Relaxed structures: In0.8125Ga0.1875As/In0.25Al0.75As0.875P0.125 on InP(110)

Each layer is strained to the substrate's lattice, and an alloy is one quasirandom cell.

A superlattice of the two layers (Al24As60Ga6In34P4), relaxed in r2SCAN:
128
Lattice="8.3226 0 0 0 11.77 0 0 0 33.2513" pbc="T T T"
As 2.095 4.313 0.958
In 0.026 5.915 1.046
As 2.094 10.125 0.999
As 6.239 10.178 0.97
In 4.147 11.737 1.037
As 6.238 4.393 1.116
In 4.144 5.924 1.08
In 0.023 11.725 1.053
As 0.005 1.44 3.206
In 2.128 2.934 3.193
In 6.203 8.819 3.219
As 4.164 1.312 3.304
In 6.204 2.929 3.291
As 0.007 7.328 3.253
In 2.132 8.824 3.286
As 4.168 7.199 3.377
As 2.172 4.43 5.345
Ga 4.185 0.019 5.399
In 8.306 0.034 5.39
Ga 4.175 5.819 5.418
In 8.301 5.843 5.398
As 6.149 10.341 5.351
As 2.179 10.389 5.398
As 6.147 4.354 5.506
As 4.252 1.419 7.448
As 4.156 7.219 7.433
As 8.219 1.538 7.519
In 2.111 2.926 7.484
Ga 6.196 2.918 7.517
As 0.003 7.334 7.528
In 2.12 8.83 7.496
In 6.202 8.816 7.477
As 6.219 4.251 9.597
In 4.175 0.016 9.692
In 8.301 0.009 9.658
As 2.087 4.331 9.685
In 4.176 5.849 9.668
In 8.294 5.838 9.675
As 2.089 10.245 9.69
As 6.227 10.211 9.685
As 8.32 1.456 11.832
In 2.119 2.936 11.89
In 6.203 2.944 11.888
As 4.174 7.18 11.939
As 8.313 7.288 11.871
In 2.12 8.801 11.889
In 6.204 8.801 11.886
As 4.165 1.341 11.972
Ga 4.18 0.014 14.047
In 8.306 0.02 13.99
As 2.175 4.437 14.032
Ga 4.176 5.829 14.004
As 6.143 10.34 13.998
As 2.179 10.373 14.002
As 6.138 4.354 14.12
In 8.298 5.851 14.055
As 4.156 7.232 16.01
As 8.226 1.539 16.103
Ga 6.182 2.89 16.127
In 2.139 8.874 16.139
In 6.182 8.86 16.149
As 4.251 1.332 16.163
In 2.134 2.907 16.155
As 0.002 7.392 16.159
As 6.241 4.244 18.197
In 4.18 5.851 18.23
Al 4.183 0.018 18.29
In 8.299 0.044 18.256
In 8.294 5.893 18.295
As 2.173 10.338 18.328
As 2.07 4.332 18.351
As 6.145 10.297 18.352
As 4.171 1.531 20.277
Al 2.09 2.939 20.347
Al 6.23 2.986 20.301
As 4.166 7.474 20.304
P 8.313 7.485 20.326
Al 2.044 8.82 20.281
Al 6.275 8.831 20.323
As 8.31 1.605 20.377
P 6.241 4.59 22.101
Al 4.197 5.905 22.198
Al 8.289 5.955 22.18
As 2.073 10.342 22.223
Al 0.015 11.764 22.229
Al 4.146 11.752 22.214
As 2.086 4.514 22.262
As 6.249 10.377 22.258
As 0.097 1.501 24.141
In 6.23 2.968 24.123
As 4.171 7.453 24.121
As 8.315 7.481 24.141
As 4.068 1.414 24.22
Al 2.094 2.947 24.2
Al 2.096 8.854 24.196
Al 6.228 8.869 24.216
As 2.075 4.295 26.255
As 6.249 4.377 26.325
In 4.142 5.924 26.265
In 0.019 5.952 26.288
As 2.173 10.221 26.267
As 6.149 10.25 26.265
In 0.008 11.76 26.28
Al 4.152 11.754 26.263
As 4.172 1.501 28.253
Al 2.096 2.932 28.298
Al 6.229 2.983 28.331
P 0.001 7.504 28.339
Al 2.049 8.824 28.305
Al 6.273 8.842 28.299
As 8.313 1.588 28.38
As 4.16 7.482 28.379
P 6.248 4.582 30.131
As 2.08 4.512 30.215
Al 4.201 5.89 30.246
Al 8.288 5.941 30.163
As 2.074 10.351 30.242
As 6.252 10.376 30.25
Al 4.15 11.757 30.212
Al 0.016 0.002 30.258
As 4.073 1.509 32.142
As 8.316 7.432 32.134
As 0.102 1.501 32.183
Al 2.082 2.968 32.165
In 6.255 2.991 32.162
As 4.174 7.44 32.175
Al 2.082 8.805 32.182
Al 6.248 8.826 32.184
